Relaxed surfaces of Ba4CaSb3O12 (Im-3m)

Miller indices refer to the conventional cell with roughly a = 8.4 Å. A slab's termination, or an adsorbate's site, needn't be the most stable one. Unless it was free, the lattice is the bulk crystal's, which may come from another functional.

A (100) slab (12 Ba, 3 Ca, 36 O and 9 Sb atoms), relaxed in r2SCAN with the first 20 atoms held:
60
Lattice="8.3957 0 0 0 8.3957 0 0 0 26.4451" pbc="T T F"
Sb 0 0 12.098
O 2.099 0 12.098
Sb 4.198 0 12.098
O 6.297 0 12.098
O 4.198 1.948 12.098
O 0 2.099 12.098
Sb 0 4.198 12.098
O 1.948 4.198 12.098
Ca 4.198 4.198 12.098
O 6.447 4.198 12.098
O 0 6.297 12.098
O 4.198 6.447 12.098
O 0 0 14.046
O 4.198 0 14.197
Ba 2.099 2.099 14.197
Ba 6.297 2.099 14.197
O 0 4.198 14.197
Ba 2.099 6.297 14.197
Ba 6.297 6.297 14.197
O 4.198 4.198 14.347
Ca 0 0 7.773
Sb 4.198 4.198 7.758
O 2.276 0 8.053
Sb 4.198 0 8.1
O 6.12 0 8.053
O 4.198 1.961 8.079
O 0 2.276 8.053
Sb 0 4.198 8.1
O 1.961 4.198 8.079
O 6.435 4.198 8.079
O 0 6.12 8.053
O 4.198 6.435 8.079
O 4.198 4.198 9.724
Ba 2.113 2.113 9.868
Ba 6.283 2.113 9.868
Ba 2.113 6.283 9.868
Ba 6.283 6.283 9.868
O 4.198 0 10.127
O 0 4.198 10.127
O 0 0 10.186
Ca 0 0 16.284
O 2.245 0 16.272
Sb 4.198 0 16.308
O 6.15 0 16.272
O 4.198 2.082 16.299
O 0 2.245 16.272
Sb 0 4.198 16.308
O 2.082 4.198 16.299
Sb 4.198 4.198 16.322
O 6.314 4.198 16.299
O 0 6.15 16.272
O 4.198 6.314 16.299
Ba 2.01 2.01 18.236
Ba 6.386 2.01 18.236
Ba 2.01 6.386 18.236
Ba 6.386 6.386 18.236
O 4.198 0 18.291
O 0 4.198 18.291
O 4.198 4.198 18.297
O 0 0 18.553

A (210) slab (24 Ba, 6 Ca, 72 O and 18 Sb atoms), relaxed in r2SCAN:
120
Lattice="8.3957 0 0 0 18.7733 0 0 0 27.064" pbc="T T F"
O 4.098 5.605 8.107
Ba 6.128 1.075 8.222
Ba 2.231 10.466 8.271
O 4.121 15.101 8.284
O 2.18 7.821 8.664
O 6.118 17.052 8.738
O 4.52 2.75 8.827
Sb 4.188 7.377 8.788
Ca 8.357 7.622 8.932
Sb 0.165 17.093 8.905
O 8.184 2.736 9.047
O 6.187 7.339 9.028
O 0.243 12.244 9.017
O 4.055 12.214 9.115
Ba 2.375 4.15 9.246
Sb 4.216 16.77 9.151
O 2.188 16.804 9.278
Ba 6.235 13.924 9.513
Ba 6.137 4.594 9.676
O 4.205 18.568 9.802
O 0.101 9.549 9.937
O 4.132 9.498 9.947
Ba 2.154 14.035 9.861
O 8.363 18.7 10.068
O 8.243 15.851 10.352
O 0.115 6.382 10.725
Sb 8.386 11.321 10.71
O 6.324 11.397 10.748
Ca 4.141 1.798 10.775
Sb 8.375 1.899 10.782
O 4.034 6.663 10.759
Sb 4.27 11.285 10.775
O 1.888 1.902 10.915
O 2.123 11.245 10.902
O 6.457 1.703 10.976
O 4.415 16.003 10.967
O 4.165 3.939 11.624
Ba 2.122 8.453 11.607
Ba 6.23 8.481 11.561
O 0.015 12.965 11.708
O 4.244 13.213 11.71
O 8.309 3.716 11.774
Ba 6.316 17.834 11.774
Ba 2.12 17.908 11.821
O 6.278 5.689 12.41
Sb 4.152 5.636 12.513
Sb 8.391 5.617 12.47
O 4.34 10.487 12.522
O 2.301 15.089 12.54
O 8.26 10.333 12.568
Ca 8.391 15.019 12.551
O 0.065 0.959 12.749
O 2.074 5.613 12.658
Sb 4.215 15.012 12.722
O 4.109 0.758 12.824
O 6.13 15.02 12.834
O 8.36 7.532 13.34
Ba 2.068 2.833 13.533
Ba 6.266 2.798 13.531
O 4.203 7.327 13.456
Ba 2.125 12.177 13.532
Ba 6.323 12.228 13.532
O 0.006 17.078 13.608
O 4.162 16.874 13.724
O 8.307 4.874 14.24
O 1.933 9.386 14.23
O 4.263 4.673 14.315
Sb 0.017 9.393 14.342
O 6.272 0.019 14.406
O 6.498 9.317 14.524
Ca 4.194 9.386 14.513
O 0.143 13.919 14.542
O 4.062 14.073 14.496
Sb 4.193 0.014 14.594
Sb 8.349 18.77 14.551
O 2.081 18.716 14.654
Ba 6.318 6.498 15.243
O 4.111 1.916 15.29
Ba 2.118 6.571 15.29
O 8.363 1.693 15.44
O 0.046 11.192 15.354
O 4.213 11.44 15.356
Ba 2.032 15.924 15.503
Ba 6.32 15.952 15.457
O 6.086 3.73 16.149
O 2.259 3.929 16.088
O 0.217 8.402 16.097
O 6.321 13.161 16.162
Sb 4.178 3.733 16.282
Ca 8.339 3.834 16.289
O 2.126 13.008 16.316
Sb 0.072 13.121 16.289
O 8.232 17.743 16.305
O 4.313 18.024 16.339
Sb 4.188 13.084 16.354
O 4.045 8.555 16.712
O 4.165 5.706 16.996
O 4.299 14.857 17.127
O 8.33 14.907 17.117
Ba 6.352 10.37 17.203
O 0.007 5.838 17.262
Ba 1.939 1.038 17.388
Ba 2.038 10.481 17.551
Ba 6.573 1.482 17.818
O 6.386 7.601 17.786
Sb 0.018 7.635 17.913
O 8.253 12.192 17.949
O 3.986 2.896 18.017
O 4.441 12.161 18.047
O 1.989 17.067 18.036
Ca 4.159 16.783 18.132
O 0.322 2.882 18.237
Sb 4.363 7.312 18.159
O 1.92 7.353 18.326
Sb 8.386 17.028 18.276
O 6.378 16.584 18.4
Ba 1.93 4.557 18.842
O 8.319 9.305 18.78
Ba 6.429 13.939 18.793
O 8.295 0.027 18.957

A (411) slab (24 Ba, 6 Ca, 72 O and 18 Sb atoms), relaxed in r2SCAN with the first 44 atoms held:
120
Lattice="11.8733 0 0 -5.9366 12.5935 0 0 0 27.7087" pbc="T T F"
O 1.591 2.698 11.858
O 10.283 2.698 11.858
O 4.452 2.799 11.893
O 7.421 2.799 11.893
O 5.937 10.545 12.246
Ca 0 4.198 12.388
Sb 5.937 4.198 12.388
Ba -2.968 10.495 12.388
Ba 2.968 10.495 12.388
O 0 10.444 12.53
O 4.452 5.597 12.883
O 7.421 5.597 12.883
O -1.591 5.697 12.918
O 1.591 5.697 12.918
Ba 0 0.7 13.377
O 2.968 0.7 13.377
Ba 5.937 0.7 13.377
O 8.905 0.7 13.377
Sb -2.968 6.996 13.377
Sb 2.968 6.996 13.377
O 4.346 8.295 13.837
O 7.527 8.295 13.837
O -1.484 8.396 13.872
O 1.484 8.396 13.872
O 5.937 3.548 14.225
Ba 2.968 3.498 14.367
Ba 8.905 3.498 14.367
Sb 0 9.795 14.367
Ca 5.937 9.795 14.367
O 0 3.448 14.509
O -1.484 11.194 14.862
O 1.484 11.194 14.862
O -4.346 11.295 14.897
O 4.346 11.295 14.897
Sb 2.968 0 15.356
Sb 8.905 0 15.356
O -2.968 6.297 15.356
Ba 0 6.297 15.356
O 2.968 6.297 15.356
Ba 5.937 6.297 15.356
O 4.346 1.299 15.816
O 7.527 1.299 15.816
O 1.484 1.399 15.851
O 10.389 1.399 15.851
O 4.717 4.1 8.172
O -1.563 4.162 8.213
Sb -0.328 5.627 8.334
Ca 5.834 5.837 8.269
O 0.09 12.362 8.437
Ba 2.552 12.099 8.517
Ba -2.924 12.011 8.629
O 6.085 12.025 8.71
O 7.578 7.105 8.979
O 4.467 7.261 9.147
O 1.695 7.141 9.154
Ba 5.741 2.161 9.313
O -1.575 6.977 9.273
O 2.864 1.868 9.539
Ba -0.181 2.107 9.463
O 8.84 1.917 9.572
Sb -3.012 8.312 9.627
Sb 3.031 8.39 9.64
O -1.756 9.732 9.682
O 1.797 9.846 9.844
Ba 3.047 4.722 9.975
O -4.403 9.777 10.008
O 4.436 9.869 10.006
O 0.187 4.949 10.123
Ba 8.877 4.696 10.322
Ca -0.029 11.189 10.298
Sb 5.924 11.196 10.414
O 6.038 4.907 10.608
O 10.424 0.005 10.998
O 4.28 0.033 11.064
O -4.447 12.504 11.08
O 1.624 12.588 11.141
Ba 0.099 7.602 11.331
Sb 2.923 1.378 11.421
Sb 8.884 1.369 11.427
Ba 5.931 7.691 11.424
O -2.987 7.766 11.508
O 3.009 7.827 11.547
O -0.005 9.16 16.171
Sb -0.004 2.772 16.315
Ca 5.907 2.79 16.351
Ba 3.078 8.904 16.412
Ba -2.947 9.152 16.447
O 5.895 8.966 16.639
O -1.46 4.174 16.722
O 1.401 4.2 16.704
O 4.253 4.255 16.71
O 7.554 4.329 16.74
O -2.906 11.94 17.134
O 2.938 12.015 17.289
Sb 2.925 5.507 17.397
Sb 8.922 5.572 17.375
Ba -0.23 11.966 17.468
O -1.497 6.816 17.707
O 1.463 6.775 17.72
O 4.373 6.787 17.729
O 7.442 6.884 17.74
Ba -5.507 11.975 17.686
O 0.007 2.214 18.157
Ba 8.684 2.174 18.349
Ca -0.021 8.45 18.334
Ba 3.117 1.952 18.427
O 5.876 2.252 18.519
Sb 6.112 8.308 18.47
O -4.321 9.741 18.676
O 1.591 9.988 18.748
O -1.508 10.075 18.828
Ba 0.002 4.765 19.049
O 4.621 10.298 18.975
O 2.846 4.588 19.107
Ba 5.826 4.716 19.076
O 8.983 4.692 19.098
Sb 2.989 11.187 19.064
O -3.501 12.321 19.709
Sb -3.012 10.497 20.029
O 8.665 0.098 20.092

A (321) slab (20 Ba, 5 Ca, 60 O and 15 Sb atoms), relaxed in r2SCAN with the first 34 atoms held:
100
Lattice="7.2709 0 0 -2.4236 18.1367 0 0 0 27.0192" pbc="T T F"
O 3.549 10.711 11.706
O 1.212 1.619 11.827
O 6.059 6.154 11.827
O 1.125 15.106 11.867
O -1.125 8.976 12.307
Ba 1.212 4.534 12.388
Sb 4.847 4.534 12.388
Sb 0 13.603 12.388
Ba 3.635 13.603 12.388
O 3.549 0.093 12.468
O 3.635 2.915 12.949
O 1.212 7.449 12.949
O -1.125 12.099 12.908
O 3.722 16.494 13.069
Sb 2.424 1.295 13.51
Ba 6.059 1.295 13.51
O 3.635 5.83 13.51
Ba 1.212 10.364 13.51
Ca 4.847 10.364 13.51
O -1.212 14.898 13.51
O 5.972 4.234 13.95
O 3.549 8.628 14.111
O 1.212 13.279 14.071
O -1.212 17.813 14.071
O 1.299 2.498 14.551
Sb 2.424 7.125 14.632
Ba 6.059 7.125 14.632
Ba 1.212 16.194 14.632
Sb 4.847 16.194 14.632
O 3.549 11.752 14.712
O 3.635 0.972 15.192
O 1.299 5.622 15.152
O 3.635 14.574 15.192
O -1.125 10.017 15.313
Sb 4.793 8.415 8.112
O -1.248 12.934 8.192
Ba 3.857 17.566 8.197
O 3.955 6.709 8.374
O -1.478 15.715 8.562
O 5.882 2.418 8.749
O 1.299 11.421 8.759
Ba 1.024 14.449 8.974
O 1.068 0.769 9.151
Ba 6.074 5.067 9.239
Ca 2.409 5.301 9.169
O 3.696 9.587 9.234
Sb 4.936 14.104 9.174
O 1.529 17.226 9.276
O 6.059 8.098 9.641
O 1.087 3.604 9.71
O 3.768 12.54 9.764
Ba 3.552 1.553 9.948
O 3.519 15.204 9.877
Sb -0.038 2.017 10.113
Ba -1.019 11.046 10.058
Sb 2.486 11.013 10.128
O 1.062 6.547 10.283
O 6.176 0.502 10.789
O 3.793 4.868 10.801
O -1.219 14.004 10.831
O 1.232 9.388 10.864
Ba -1.124 16.965 11.141
Ca 2.464 16.818 11.239
Sb 0.034 7.825 11.283
O 1.202 12.355 11.338
O 6.122 3.354 11.365
Ba 3.642 7.845 11.413
O 1.211 8.399 15.638
O 3.582 17.421 15.555
Ba 3.757 3.84 15.738
Ba -1.332 12.857 15.832
Sb 2.375 12.913 15.765
Ca 0.032 3.864 15.947
O 6.036 2 16.171
O 3.621 6.802 16.21
O 1.129 11.378 16.187
O -1.347 15.929 16.202
O 1.211 14.157 16.719
Ba 1.262 0.732 16.822
O 5.897 5.363 16.761
Sb -0.022 9.707 16.861
Sb 5.045 0.55 16.963
Ba 3.7 9.868 17.142
O 6.162 8.06 17.264
O 1.294 17.331 17.271
O 3.435 12.681 17.358
O 1.459 3.325 17.685
O -1.152 10.964 17.83
O 3.827 1.916 17.885
Ca 0.101 15.622 17.853
Sb 4.868 6.535 17.957
Ba 1.363 6.757 17.996
Ba 3.934 15.253 18.007
O 3.928 18.064 18.213
O 1.25 9.456 18.255
O 3.557 4.916 18.351
O 3.618 7.753 18.767
O -1.127 14.179 18.796
Sb 2.851 3.213 19.013
Ba 0.505 12.288 18.976
